Relaxed structures: amorphous SiO2/HfO2 with an oxide layer of 50% Gd and 50% Sr

Each slab has the added oxide between SiO2 below and HfO2 above. Learned potentials melted, quenched and relaxed it. DFT then relaxed only its middle, for up to 12 steps.

A slab (Gd4Hf24O106Si24Sr4), relaxed in r2SCAN:
162
Lattice="10.5 0 0 0 10.5 0 0 0 29" pbc="T T F"
O 6.786 10.088 5.11
O 1.712 0.873 5.239
O 9.535 0.22 5.316
O 4.285 0.281 5.304
O 4.627 8.132 5.37
O 4.343 5.45 5.617
O 7.779 2.079 5.67
O 3.583 2.873 5.662
O 2.183 6.984 5.685
Si 5.308 9.598 5.721
Si 8.001 0.454 5.848
Si 3.167 1.306 5.871
O 9.868 6.897 5.995
Si 0.483 0.132 6.05
Si 3.774 6.914 6.081
O 8.024 4.979 6.261
O 0.832 9.074 6.324
Si 4.42 4.039 6.445
Si 0.841 7.464 6.473
Si 7.532 3.424 6.594
O 5.934 3.531 6.652
Si 8.569 6.41 6.884
O 7.524 7.674 7.126
O 5.565 9.463 7.318
O 7.997 10.326 7.378
O 0.487 0.898 7.497
O 3.092 1.121 7.476
O 3.866 6.94 7.726
O 8.294 2.97 7.945
Si 7.041 9.083 7.88
O 3.903 4.361 7.959
O 1.005 6.893 7.997
Si 1.804 0.98 8.442
O 9.058 6.115 8.394
Si 3.947 5.738 8.832
Si 10.466 6.368 9.221
O 1.913 10.087 9.256
O 5.396 6.205 9.44
O 2.039 2.201 9.488
Si 7.815 3.005 9.475
O 6.942 8.932 9.479
O 6.568 4.011 9.662
O 7.221 1.571 9.907
O 4.356 9.391 9.897
O 0.352 4.944 9.997
O 3.019 5.554 10.134
O 4.694 2.077 10.327
O 10.264 7.595 10.292
Si 6.133 5.284 10.52
Si 2.874 9.734 10.507
O 8.839 3.507 10.58
Si 5.774 9.146 10.574
Si 3.114 2.096 10.707
Si 6.07 1.613 11.061
Si 10.301 3.865 11.172
O 7.418 5.987 11.211
O 2.933 0.638 11.424
O 2.478 8.527 11.41
O 10.382 10.087 11.547
O 6.037 10.496 11.475
O 0.239 2.284 11.62
Si 3.396 4.925 11.606
O 2.872 3.372 11.664
O 5.043 4.917 11.688
Si 10.026 8.479 11.664
O 5.859 8.022 11.755
O 8.386 8.43 11.974
Si 7.265 7.284 12.21
Si 10.419 0.922 12.538
O 6.473 2.26 12.459
O 10.218 4.65 12.558
O 2.698 5.692 12.806
O 0.232 7.839 12.948
O 9.035 0.896 13.413
Sr 7.894 4.101 13.438
Gd 2.268 7.737 13.353
Gd 6.907 0.128 13.61
O 1.165 0.806 13.633
O 7.175 6.655 13.658
Gd 0.948 4.536 14.448
O 4.725 0.547 14.506
Hf 2.925 1.429 14.477
O 2.845 3.334 14.643
O 9.65 3.316 15.057
O 7.146 9.05 15.062
O 1.935 6.647 15.256
O 9.442 6.605 15.546
Hf 7.472 7.085 15.641
O 6.984 4.979 15.664
Sr 10.127 0.987 16.019
O 2.25 1.04 16.244
Sr 4.492 4.936 16.34
Hf 0.597 6.992 16.607
O 0.489 4.865 16.734
O 5.741 7.205 16.74
Sr 5.264 9.683 16.705
Gd 8.755 4.322 16.823
O 0.424 8.919 17.046
O 8.583 2.317 17.728
O 3.036 3.407 17.739
O 8.181 6.475 17.845
O 7.101 9.176 18.134
O 2.786 9.625 18.066
Hf 2.717 1.487 18.163
O 1.848 6.422 18.207
O 0.797 2.321 18.544
Hf 1.357 4.269 18.454
O 4.557 0.817 18.709
O 4.745 5.618 18.684
Hf 6.286 6.923 18.72
O 9.965 0.215 19.037
Hf 0.937 9.311 18.962
O 9.874 4.388 19.268
Hf 9.334 2.179 19.465
O 4.763 8.032 19.539
O 9.925 8.06 19.504
Hf 8.304 9.599 19.572
Hf 3.267 6.442 19.679
Hf 8.969 6.168 19.757
Hf 3.865 9.801 19.785
O 7.286 5.184 19.938
O 2.142 0.555 19.992
O 7.769 0.996 20.145
O 2.216 4.76 20.185
O 7.471 7.825 20.234
O 2.24 8.213 20.2
O 3.476 2.795 21.792
O 8.727 2.792 21.788
O 3.477 6.294 21.791
O 8.726 6.29 21.789
O 3.476 9.792 21.791
O 8.725 9.79 21.789
O 0.948 2.792 21.987
O 6.199 2.791 21.986
O 0.948 6.293 21.986
O 6.197 6.291 21.984
O 0.948 9.793 21.986
O 6.197 9.791 21.984
Hf 2.06 1.043 22.275
Hf 7.31 1.041 22.271
Hf 2.061 4.544 22.275
Hf 7.311 4.541 22.271
Hf 2.062 8.043 22.274
Hf 7.31 8.042 22.271
Hf 4.725 2.791 23.376
Hf 9.973 2.791 23.375
Hf 4.724 6.29 23.375
Hf 9.973 6.29 23.374
Hf 4.725 9.79 23.376
Hf 9.975 9.79 23.375
O 3.427 1.044 23.749
O 8.676 1.044 23.746
O 8.677 4.543 23.747
O 3.428 8.044 23.75
O 8.677 8.042 23.746
O 0.619 1.041 23.799
O 5.869 1.041 23.797
O 0.618 4.541 23.797
O 3.427 4.548 23.75
O 5.869 4.54 23.797
O 0.619 8.042 23.799
O 5.87 8.04 23.794

A slab (Gd4Hf24O106Si24Sr4), relaxed in r2SCAN:
162
Lattice="10.5 0 0 0 10.5 0 0 0 29" pbc="T T F"
O 7.659 10.104 5.25
O 9.969 1.146 5.347
O 10.209 9.089 5.259
O 5.078 9.391 5.324
O 5.818 1.536 5.364
O 4.571 6.675 5.44
O 2.568 8.235 5.46
O 1.618 2.688 5.61
Si 6.171 0 5.825
O 4.926 4.071 5.811
Si 9.177 10.267 5.78
O 2.42 5.132 5.851
Si 4.148 8.184 5.914
O 7.561 3.459 5.999
Si 1.2 8.951 5.973
O 1.77 10.483 5.985
Si 0.911 1.338 6.116
Si 6.017 2.934 6.203
Si 4.015 5.354 6.229
Si 1.333 4.062 6.444
O 10.188 4.301 6.451
Si 8.727 3.839 7.088
O 0.701 8.116 7.278
O 9.097 10.41 7.42
O 6.209 0.022 7.455
O 4.386 8.223 7.536
O 0.667 1.459 7.715
O 5.759 2.565 7.774
O 4.184 5.686 7.837
O 8.077 5.046 7.949
O 1.819 3.884 7.966
O 8.884 2.545 8.061
Si 9.695 1.157 8.306
Si 5.887 1.155 8.565
Si 4.749 7.035 8.597
O 6.361 6.863 8.807
O 9.396 7.287 8.809
Si 0.97 7.788 8.812
Si 8.031 6.398 8.898
O 1.497 6.297 8.998
Si 1.821 4.705 9.347
O 4.583 1.14 9.518
O 7.071 0.715 9.652
O 9.735 0.63 9.775
O 3.99 7.204 10.031
O 1.345 8.843 9.988
O 3.228 4.733 10.155
O 0.778 4.054 10.357
O 7.95 5.979 10.507
O 7.586 8.627 10.877
Si 7.113 10.185 10.941
Si 4.427 0.888 11.146
Si 3.424 6.055 11.087
O 3.003 0.106 11.177
Si 9.669 0.996 11.33
Si 1.688 9.733 11.419
O 9.695 2.571 11.531
Si 8.232 7.246 11.54
O 5.617 10.278 11.57
O 9.871 7.454 11.691
O 1.953 6.423 11.787
O 0.449 0.181 11.865
O 8.274 0.35 11.907
Si 0.43 3.593 11.909
Sr 6.381 4.254 11.93
O 4.611 2.18 12.076
O 4.41 5.771 12.293
O 10.315 4.996 12.537
Si 0.427 6.48 12.458
O 1.985 8.906 12.796
O 1.474 2.949 12.9
O 7.577 6.781 12.904
O 8.644 2.363 13.936
O 0.687 7.094 13.952
Gd 3.233 6.423 14.227
O 6.018 4.109 14.263
Si 1.174 8.684 14.278
Gd 4.116 2.714 14.385
O 0.085 9.791 14.546
Sr 8.222 10.236 14.463
O 4.992 7.439 14.65
O 5.934 1.402 14.937
Sr 0.423 1.856 14.936
Gd 6.799 6.337 14.927
Hf 7.363 2.822 15.247
O 3.068 4.537 15.186
Sr 4.668 9.757 15.255
O 2.34 8.376 15.379
O 2.874 1.143 15.468
O 7.664 8.232 15.758
O 8.037 4.663 16.005
O 8.574 1.354 16.288
O 4.042 2.792 17.281
O 1.247 2.68 17.369
Gd 2.684 4.657 17.358
O 3.733 6.671 17.381
O 3.752 9.803 17.447
Hf 2.746 1.164 17.479
O 6.364 6.396 17.48
O 1.149 6.508 17.474
O 1.249 10.029 17.547
O 6.363 9.971 17.556
O 6.837 2.896 17.665
Hf 2.417 8.185 17.724
Hf 7.524 8.191 17.697
Hf 7.731 4.874 17.937
Hf 7.776 0.947 18.012
O 8.855 9.59 18.269
O 8.784 6.737 18.36
O 9.493 4.371 18.698
Hf 5.189 2.908 19.002
Hf 4.971 6.478 19.044
O 9.399 1.401 19.088
Hf 0.264 2.881 19.116
O 4.095 4.654 19.115
Hf 0.066 6.237 19.067
Hf 5 9.894 19.122
Hf 0.079 10.099 19.115
O 4.015 1.177 19.173
O 3.778 8.191 19.368
O 0.98 8.178 19.464
O 6.385 8.168 19.509
O 6.484 1.147 19.613
O 1.38 1.169 19.593
O 1.329 4.643 19.565
O 6.542 4.688 19.583
O 0.066 2.916 21.211
O 5.317 2.918 21.215
O 0.071 6.418 21.214
O 5.32 6.416 21.214
O 0.069 9.92 21.214
O 5.32 9.919 21.215
O 2.595 2.918 21.413
O 7.845 2.916 21.41
O 2.598 6.416 21.412
O 7.848 6.417 21.409
O 2.597 9.918 21.412
O 7.846 9.917 21.418
Hf 1.484 1.166 21.697
Hf 6.734 1.167 21.7
Hf 1.484 4.667 21.698
Hf 6.733 4.667 21.698
Hf 1.486 8.167 21.698
Hf 6.735 8.166 21.699
Hf 4.069 2.917 22.802
Hf 9.321 2.916 22.798
Hf 4.072 6.415 22.801
Hf 9.32 6.415 22.799
Hf 4.071 9.917 22.8
Hf 9.324 9.916 22.802
O 0.119 1.168 23.171
O 2.926 1.167 23.224
O 5.367 1.168 23.173
O 8.178 1.169 23.226
O 0.116 4.666 23.169
O 2.925 4.667 23.227
O 5.367 4.666 23.171
O 8.176 4.667 23.222
O 0.118 8.168 23.17
O 2.928 8.167 23.223
O 5.368 8.165 23.172
O 8.177 8.164 23.225

A slab (Gd4Hf24O106Si24Sr4), relaxed in r2SCAN:
162
Lattice="10.5 0 0 0 10.5 0 0 0 30" pbc="T T F"
O 7.376 3.233 5.361
O 6.539 0.26 5.77
Si 7.037 1.801 6.147
O 9.09 5.178 6.262
O 6.461 5.6 6.316
Si 7.638 4.477 6.402
O 8.537 1.467 6.674
O 10.352 9.984 6.731
O 4.227 7.091 6.775
O 6.605 8.215 6.834
O 5.668 2.308 6.886
O 0.634 2.072 6.955
O 10.481 7.232 6.99
Si 6.073 9.755 6.986
Si 5.798 6.813 7.145
O 4.453 9.65 7.123
Si 9.944 0.983 7.261
O 2.06 8.692 7.256
O 3.15 3.108 7.352
O 0.946 4.693 7.363
Si 10.15 5.696 7.387
Si 0.469 8.68 7.507
Si 3.575 8.362 7.593
Si 1.544 3.213 7.693
O 7.687 3.846 7.9
Si 4.573 2.698 8.012
O 6.627 10.364 8.402
O 5.784 6.479 8.752
O 9.738 0.863 8.862
O 5.279 3.87 8.927
O 9.519 5.755 8.88
O 4.537 1.378 8.968
O 0.088 8.867 9.089
O 3.736 7.984 9.182
O 1.504 2.949 9.28
Si 6.876 3.673 9.285
Si 5.978 0.838 9.534
O 6.961 2.114 9.748
Si 10.462 10.297 9.858
Si 5.006 7.19 9.963
O 1.45 0.221 10.163
O 7.567 4.649 10.367
Si 9.127 5.194 10.352
Si 1.164 3.744 10.728
O 10.002 3.89 10.817
O 1.662 5.261 10.833
O 5.846 8.323 10.759
O 5.451 0.289 10.93
O 4.354 6.124 10.94
Gd 3.071 1.07 11.03
O 9.56 10.053 11.17
O 9.262 6.405 11.404
Gd 2.603 6.987 11.697
O 3.495 9.533 11.684
O 1.712 2.744 11.877
Si 5.125 9.293 11.914
Si 9.514 9.878 12.764
Si 9.025 6.716 12.991
O 4.704 7.904 12.966
O 6.075 9.983 13.106
O 9.06 8.366 13.179
O 8.505 0.48 13.354
O 0.51 10.135 13.375
O 6.577 2.29 13.464
O 7.559 6.293 13.468
Si 6.911 0.75 13.809
O 10.251 6.008 13.819
Sr 10.316 3.329 14.039
Gd 6.425 4.429 14.032
O 2.616 6.744 13.99
Si 3.781 7.892 14.303
O 2.884 9.288 14.357
Si 1.331 9.671 14.716
Sr 6.996 8.353 14.997
O 6.828 0.358 15.36
O 8.17 4.336 15.366
O 4.783 4.462 15.37
O 0.671 8.374 15.401
Hf 0.97 6.348 15.517
O 4.719 7.921 15.581
O 1.61 0.419 15.7
O 1.506 4.319 15.684
O 10.002 2.123 16.05
Hf 3.358 4.613 16.626
Si 8.342 5.29 16.706
O 7.18 6.47 16.71
O 9.811 6.14 16.798
O 2.557 6.539 16.765
Sr 7.734 1.954 16.929
Sr 3.407 9.468 16.949
Hf 1.165 1.921 16.981
O 3.053 2.695 17.353
O 8.196 4.214 17.911
O 7.601 9.199 18.139
O 1.778 0.487 18.44
O 4.109 5.238 18.428
Hf 6.661 7.53 18.468
O 1.359 8.211 18.547
O 4.653 0.118 18.646
O 4.662 7.929 18.611
O 0.45 2.668 18.759
O 1.206 5.569 18.796
Hf 2.905 6.895 18.982
Hf 10.195 7.006 19.003
O 8.545 1.307 19.121
O 8.28 6.594 19.102
Hf 3.598 1.73 19.153
O 5.251 2.844 19.43
Si 9.883 1.932 19.769
O 9.897 8.759 20.008
Gd 8.099 4.625 20.093
Hf 1.357 9.715 20.068
Hf 8.031 9.882 20.072
O 2.797 3.232 20.299
Hf 1.105 4.286 20.321
Hf 4.562 4.464 20.267
O 6.585 8.43 20.329
Hf 4.807 9.484 20.295
O 2.971 8.484 20.393
O 6.205 5.586 20.606
O 3.05 0.501 20.727
O 10.344 0.66 20.673
O 2.915 5.773 20.723
O 10.104 5.828 20.689
O 6.421 0.397 20.761
O 9.809 3.22 20.751
O 1.212 4.565 22.369
O 4.706 4.566 22.368
O 8.209 4.57 22.363
O 1.207 9.816 22.366
O 4.715 9.817 22.364
O 8.205 9.818 22.366
O 1.208 1.841 22.566
O 4.712 1.841 22.559
O 8.209 1.846 22.55
O 1.212 7.091 22.561
O 4.709 7.093 22.558
O 8.209 7.094 22.559
Hf 2.958 0.729 22.849
Hf 6.461 0.726 22.848
Hf 9.957 0.728 22.85
Hf 6.458 5.978 22.849
Hf 9.959 5.979 22.849
Hf 2.96 5.976 22.854
Hf 8.209 3.312 23.945
Hf 1.209 8.562 23.949
Hf 4.71 8.562 23.949
Hf 1.209 3.314 23.953
Hf 4.711 3.311 23.951
Hf 8.208 8.563 23.95
O 2.958 4.604 24.327
O 6.457 4.603 24.319
O 9.957 4.606 24.32
O 2.959 9.855 24.318
O 6.458 9.855 24.324
O 9.954 9.856 24.321
O 2.961 2.163 24.377
O 6.463 2.161 24.374
O 9.954 2.164 24.376
O 2.961 7.415 24.377
O 6.458 7.412 24.376
O 9.959 7.414 24.375

A slab (Gd4Hf24O106Si24Sr4), relaxed in r2SCAN:
162
Lattice="10.5 0 0 0 10.5 0 0 0 29" pbc="T T F"
O 6.931 1.698 5.028
O 6.355 4.455 5.257
O 7.755 9.486 5.252
O 8.863 3.273 5.377
O 6.727 7.056 5.527
O 9.401 7.14 5.615
Si 7.271 3.165 5.672
Si 6.895 0.259 5.829
O 5.298 10.439 5.832
O 0.881 2.665 5.865
O 4.234 6.1 5.942
Si 8.002 7.991 5.914
Si 5.842 5.8 6.073
O 1.516 6.285 6.08
O 3.029 1.208 6.449
Si 10.006 3.238 6.514
O 3.01 3.944 6.472
Si 10.464 6.344 6.621
Si 2.876 5.554 6.665
Si 2.219 2.569 6.784
Si 4.367 0.51 7.035
O 10.113 4.796 6.96
O 7.133 3.147 7.285
O 7.339 0.576 7.388
O 8.03 8.326 7.498
O 6.109 5.636 7.66
O 9.803 2.257 7.832
O 5.075 1.674 7.938
O 10.271 7.116 8.045
O 4.183 9.731 7.997
Si 6.678 1.872 8.155
O 2.779 5.827 8.265
O 1.797 2.549 8.364
Si 8.895 7.682 8.703
O 1.997 8.348 8.949
Si 0.371 2.164 9.012
Si 6.918 5.452 9.092
O 8.261 4.48 9.153
Si 3.368 9.235 9.282
O 7.701 6.818 9.425
Si 2.743 6.933 9.447
O 7.163 1.884 9.679
O 0.493 0.773 9.782
O 4.094 7.848 9.891
O 9.386 8.649 9.86
O 0.043 3.378 10.044
O 3.007 0 10.204
O 5.941 4.965 10.282
Si 9.219 4.328 10.451
O 2.066 6.39 10.794
Si 1.59 0.413 10.942
O 3.677 3.894 10.977
O 9.975 5.548 11.131
Si 7.363 2.205 11.267
Gd 0.13 7.726 11.253
O 8.414 3.417 11.508
Si 5.162 4.163 11.536
Gd 1.704 4.092 11.564
O 5.937 2.72 11.814
O 1.15 9.649 11.842
O 8.076 0.96 12.025
O 1.719 1.69 11.954
O 5.098 4.984 12.914
Sr 3.752 6.925 12.913
O 6.284 9.967 12.952
O 8.903 9.104 13.1
Si 7.835 10.369 13.197
O 1.808 5.262 13.431
O 3.607 9.736 13.367
O 0.138 7.274 13.54
Gd 1.792 0.317 13.847
Si 5.078 9.708 14.005
Si 0.566 5.824 14.292
O 5.27 8.154 14.435
Si 9.782 8.476 14.371
O 9.842 4.858 14.569
O 8.044 0.408 14.71
O 0.362 9.519 14.966
O 5.287 0.189 15.312
O 2.838 1.347 15.399
O 9.008 7.702 15.525
Sr 4.905 3.995 15.56
O 1.103 6.383 15.766
O 6.425 5.951 15.856
O 3.728 6.236 15.954
Gd 8.475 5.568 16.159
O 6.86 2.614 16.294
Hf 5.369 7.496 16.305
Hf 7.042 0.655 16.4
Si 2.349 5.708 16.627
O 2.238 4.141 16.746
Hf 3.711 0.441 16.857
O 3.655 8.925 16.905
O 6.701 8.98 17.026
Sr 0.151 8.205 17.44
Sr 0.472 2.731 17.669
O 5.39 1.082 17.886
O 8.789 4.087 17.893
O 2.209 1.012 18.032
O 8.323 1.198 17.962
O 5.566 4.249 18.081
O 2.123 6.466 18.094
O 8.716 6.677 18.176
Hf 7.14 3.088 18.37
O 5.305 7.115 18.404
Hf 3.365 8.097 18.806
Hf 7.373 8.167 18.81
O 9.11 9.214 18.918
O 1.623 9.009 19.167
O 0.305 4.248 19.57
O 3.992 9.743 19.62
Hf 5.364 5.406 19.743
Hf 8.707 0.379 19.802
Hf 9.064 5.406 19.756
Hf 2.013 0.313 19.874
Hf 5.346 0.646 19.914
O 3.597 4.464 19.901
O 6.865 9.768 19.91
O 7.23 4.414 19.965
Hf 1.876 5.389 19.954
O 0.115 1.171 20.108
O 7.096 1.791 20.208
O 7.126 6.896 20.34
O 3.604 1.584 20.399
O 0.119 6.677 20.352
O 3.545 6.917 20.379
O 1.864 0.395 21.973
O 5.367 0.396 21.973
O 8.862 0.39 21.97
O 1.859 5.644 21.971
O 5.365 5.647 21.968
O 8.868 5.639 21.969
O 1.865 2.921 22.162
O 5.364 2.922 22.159
O 8.864 2.916 22.165
O 1.865 8.171 22.163
O 5.364 8.172 22.16
O 8.866 8.167 22.162
Hf 7.113 7.054 22.45
Hf 0.115 1.802 22.454
Hf 3.614 1.805 22.454
Hf 7.113 1.803 22.455
Hf 0.114 7.05 22.455
Hf 3.613 7.056 22.452
Hf 1.864 4.388 23.553
Hf 5.364 4.389 23.55
Hf 8.864 4.387 23.553
Hf 1.865 9.638 23.555
Hf 5.365 9.639 23.553
Hf 8.864 9.636 23.553
O 0.112 0.427 23.925
O 3.615 0.43 23.925
O 7.115 0.429 23.929
O 0.112 5.678 23.93
O 3.613 5.68 23.921
O 7.114 5.681 23.921
O 0.116 3.237 23.98
O 3.615 3.239 23.98
O 7.111 3.24 23.98
O 0.115 8.487 23.981
O 3.615 8.488 23.981
O 7.113 8.488 23.977

A slab (Gd4Hf24O106Si24Sr4), relaxed in r2SCAN:
162
Lattice="10.5 0 0 0 10.5 0 0 0 30" pbc="T T F"
O 0.493 5.216 5.498
O 2.573 7.153 5.686
O 10.473 7.84 5.941
O 10.097 2.412 6.102
Si 1.056 6.641 6.124
O 5.292 7.533 6.206
O 3.752 9.564 6.238
O 7.954 8.522 6.351
Si 0.107 3.94 6.49
Si 3.743 7.962 6.538
O 7.368 5.939 6.566
O 5.491 1.182 6.705
Si 6.806 7.455 6.822
O 10.063 10.273 6.828
Si 9.496 8.738 6.894
O 2.925 1.389 6.977
Si 4.159 0.345 7.13
O 8.011 1.134 7.238
Si 9.605 1.288 7.21
O 1.523 3.655 7.194
O 6.892 3.44 7.359
O 9.396 4.462 7.428
Si 6.64 1.864 7.636
Si 7.82 4.749 7.591
O 1.114 6.364 7.716
Si 2.595 2.684 7.868
O 3.295 7.754 8.103
O 3.906 3.559 8.187
O 6.683 7.696 8.433
O 9.544 8.254 8.455
O 10.08 1.79 8.704
O 5.128 5.672 8.655
O 4.412 10.347 8.667
Si 2.109 6.927 8.848
O 7.615 5.301 9.11
O 0.952 10.143 9.059
O 6.284 1.548 9.201
O 2.072 2.208 9.304
Si 4.027 4.717 9.308
Si 6.416 6.373 9.318
Si 0.856 1.194 9.588
O 2.694 5.642 9.598
Si 0.054 8.892 9.581
Si 5.209 0.499 9.917
O 1.246 7.777 9.981
O 4.558 4.124 10.673
O 6.094 6.801 10.825
O 6.022 9.901 10.778
O 4.087 1.2 10.906
O 9.8 9.337 10.902
O 1.153 1.08 11.178
Si 2.696 0.949 11.811
Si 5.522 6.678 12.338
O 2.796 9.949 12.347
Sr 5.508 3.062 12.421
O 3.877 6.297 12.448
Gd 1.96 8.059 12.432
Si 6.352 9.559 12.357
Si 9.408 9.529 12.502
O 7.878 9.008 12.563
O 9.355 0.601 12.909
O 2.743 2.151 12.899
O 5.477 8.252 12.861
O 6.093 0.422 13.16
O 6.399 5.63 13.151
O 0.016 8.637 13.274
O 1.948 4.566 13.502
O 7.978 2.895 13.674
O 0.17 2.638 13.845
Si 3.156 5.631 13.835
Si 9.213 1.894 13.905
Si 1.758 2.988 13.95
O 2.438 7.022 14.34
O 4.272 4.849 14.653
Gd 7.08 4.673 15.093
Gd 6.13 0.778 15.313
O 4.08 0.121 15.403
O 8.844 1.227 15.422
O 2.338 2.64 15.403
O 0.74 0.268 15.841
O 6.005 2.944 15.919
Sr 0.77 7.818 16.099
Sr 4.617 8.062 16.323
Si 9.746 0.212 16.408
Hf 2.608 0.775 16.415
O 6.621 9.47 16.376
O 9.235 9.186 16.474
O 5.906 5.93 16.603
Gd 4.242 4.188 16.797
O 8.311 4.879 16.941
O 2.631 5.946 17.041
O 2.568 9.294 17.223
O 3.428 2.112 17.653
O 9.365 0.683 17.93
Sr 7.754 2.554 17.971
Hf 7.695 9.305 18.025
Hf 7.208 5.929 18.183
O 8.572 7.478 18.405
O 6.093 7.855 18.535
O 6.561 0.483 18.64
O 6.102 4.214 18.617
O 0.781 7.599 18.658
O 0.911 4.067 18.783
O 1.419 0.688 18.867
Hf 2.021 5.867 18.874
Hf 2.218 9.168 19.179
Hf 2.325 2.551 19.284
O 3.436 4.439 19.263
O 3.248 7.341 19.607
O 3.983 9.757 19.829
O 9.017 9.459 19.914
O 9.128 2.397 19.979
O 8.798 5.597 19.963
Hf 10.16 0.639 20.065
Hf 9.809 7.526 20.067
Hf 5.407 0.663 20.241
O 3.941 2.188 20.334
Hf 5.131 3.995 20.314
Hf 10.072 4.115 20.331
Hf 5.089 7.847 20.256
O 0.82 5.919 20.713
O 5.867 5.958 20.66
O 0.929 9.395 20.729
O 1 2.393 20.818
O 6.362 2.443 20.773
O 6.274 9.392 20.835
O 4.984 0.662 22.388
O 10.235 0.659 22.384
O 4.984 4.166 22.39
O 10.236 4.16 22.38
O 4.983 7.662 22.391
O 10.233 7.659 22.381
O 2.264 0.658 22.588
O 7.514 0.658 22.574
O 2.265 4.157 22.584
O 7.514 4.158 22.576
O 2.264 7.66 22.586
O 7.511 7.656 22.582
Hf 1.151 2.408 22.869
Hf 6.399 2.408 22.866
Hf 1.152 5.908 22.866
Hf 6.397 5.906 22.873
Hf 1.15 9.408 22.869
Hf 6.399 9.408 22.868
Hf 3.738 0.658 23.976
Hf 8.985 0.656 23.966
Hf 3.737 4.158 23.977
Hf 8.987 4.156 23.965
Hf 3.737 7.658 23.978
Hf 8.988 7.655 23.967
O 5.034 2.412 24.342
O 10.282 2.411 24.34
O 10.283 5.906 24.337
O 5.036 9.411 24.346
O 10.283 9.405 24.34
O 2.591 2.409 24.401
O 7.841 2.406 24.389
O 2.591 5.909 24.397
O 5.034 5.909 24.352
O 7.842 5.904 24.395
O 2.593 9.409 24.4
O 7.842 9.409 24.39

A slab (Gd4Hf24O106Si24Sr4), relaxed in r2SCAN:
162
Lattice="10.5 0 0 0 10.5 0 0 0 29" pbc="T T F"
O 1.396 0.926 5.154
O 4.021 1.155 5.196
O 2.792 8.955 5.201
O 6.609 2.054 5.349
O 0.823 3.657 5.459
Si 2.76 0.124 5.614
O 9.337 1.757 5.601
O 4.731 3.863 5.724
O 4.261 6.503 5.651
Si 0.438 2.083 5.844
Si 5.057 2.26 5.882
O 1.676 6.366 6.048
Si 2.963 7.455 6.031
O 9.622 5.495 6.26
Si 7.914 2.068 6.354
Si 0.707 5.04 6.398
Si 5.08 5.308 6.449
O 6.716 5.609 6.462
Si 8.201 5.135 7.031
O 8.079 3.522 7.058
O 2.84 0.066 7.233
O 0.707 1.94 7.426
O 7.493 1.018 7.545
O 5.08 1.998 7.495
O 3.342 8.028 7.508
O 5.368 9.921 7.808
O 1.086 4.467 7.91
O 4.499 5.243 7.978
Si 3.788 9.513 8.002
Si 6.01 0.874 8.224
O 8.447 5.785 8.488
Si 0.792 3.009 8.629
O 9.888 3.465 9.358
Si 3.957 5.686 9.418
O 2.447 6.194 9.399
O 3.2 10.056 9.487
O 1.821 2.172 9.593
Si 9.315 4.975 9.707
O 6.236 1.162 9.762
Si 2.204 0.673 10.226
O 4.006 4.264 10.215
O 0.016 5.895 10.2
O 4.818 6.801 10.248
O 1.139 8.163 10.476
Si 1.421 6.582 10.59
O 0.749 0.079 10.715
O 8.48 4.744 11.097
Si 6.377 1.35 11.345
O 3.108 1.039 11.535
Si 0.359 9.169 11.467
Si 4.593 3.954 11.649
O 6.914 7.354 11.645
O 9.284 8.65 11.557
O 5.74 2.829 11.68
Si 5.359 6.911 11.79
O 7.935 1.583 11.91
O 5.727 0.134 12.093
O 1.973 6.261 12.056
O 5.223 5.324 12.314
Si 8.207 7.859 12.496
O 3.519 3.389 12.742
Si 8.899 4.841 12.662
Si 2.918 1.845 12.91
O 4.599 7.886 12.858
O 0.901 9.137 12.992
O 1.31 2.013 13.088
O 8.81 6.405 13.143
O 10.324 4.251 13.221
Si 8.06 2.171 13.409
O 7.819 3.826 13.419
Gd 2.434 7.614 13.679
O 7.741 8.756 13.735
Gd 5.8 9.721 14.008
Si 0.397 2.947 14.052
O 3.649 1.206 14.204
O 9.511 1.973 14.187
O 6.96 1.505 14.396
Sr 5.408 3.905 14.489
Sr 10.372 10.076 15.115
O 3.005 6.153 15.184
O 1.246 3.116 15.406
O 5.915 5.953 15.411
Sr 8.162 6.45 15.883
O 1.765 8.741 15.896
O 5.017 8.838 15.941
Hf 4.444 6.861 16.237
Gd 3 1.675 16.347
O 8.976 8.619 16.277
Gd 7.663 2.042 16.513
O 8.687 3.972 16.452
O 5.386 2.884 16.667
O 1.256 0.673 17.254
O 9.194 0.7 17.319
Sr 1.618 4.645 17.409
O 3.999 5.494 17.804
O 6.811 7.99 17.841
Hf 1.921 9.262 17.762
O 3.674 0.12 17.89
O 6.727 0.165 17.898
O 3.61 7.963 17.867
O 10.156 5.997 17.985
Hf 8.499 9.306 17.971
O 6.964 5.33 18.113
Hf 5.227 9.222 18.196
O 3.101 2.826 18.254
Hf 5.367 4.021 18.358
Hf 8.935 4.338 18.4
O 0.001 9.168 18.524
O 7.458 2.864 18.639
O 10.37 2.98 18.74
Hf 10.48 1.026 18.938
O 1.857 7.992 19.51
Hf 6.845 1.282 19.641
Hf 3.527 1.39 19.565
Hf 3.467 6.675 19.565
Hf 6.931 6.76 19.565
Hf 0.008 7.137 19.613
O 8.611 7.958 19.622
O 5.212 2.57 19.747
O 5.205 7.913 19.779
O 1.739 0.444 19.915
O 8.682 0.353 19.91
O 1.764 5.525 19.946
O 5.168 0.06 19.99
O 5.197 5.354 20.056
O 8.663 5.43 20.095
O 3.46 1.367 21.665
O 6.95 1.367 21.666
O 10.45 1.367 21.663
O 3.458 6.615 21.664
O 6.952 6.617 21.664
O 10.454 6.618 21.663
O 3.457 4.086 21.854
O 6.959 4.087 21.856
O 10.454 4.087 21.852
O 3.454 9.337 21.863
O 6.948 9.336 21.865
O 10.45 9.338 21.866
Hf 1.706 5.201 22.141
Hf 5.207 5.204 22.141
Hf 8.706 5.201 22.142
Hf 1.702 10.449 22.147
Hf 8.699 10.45 22.149
Hf 5.202 10.454 22.152
Hf 3.454 2.615 23.248
Hf 6.954 2.615 23.25
Hf 10.453 2.614 23.246
Hf 3.453 7.861 23.252
Hf 6.949 7.861 23.253
Hf 10.451 7.861 23.253
O 1.702 1.315 23.619
O 5.203 1.319 23.629
O 8.7 1.315 23.622
O 1.702 6.562 23.619
O 5.203 6.564 23.623
O 8.703 6.564 23.621
O 1.703 3.757 23.666
O 5.205 3.761 23.667
O 8.707 3.759 23.672
O 1.702 9.004 23.675
O 5.199 9.008 23.681
O 8.698 9.005 23.677
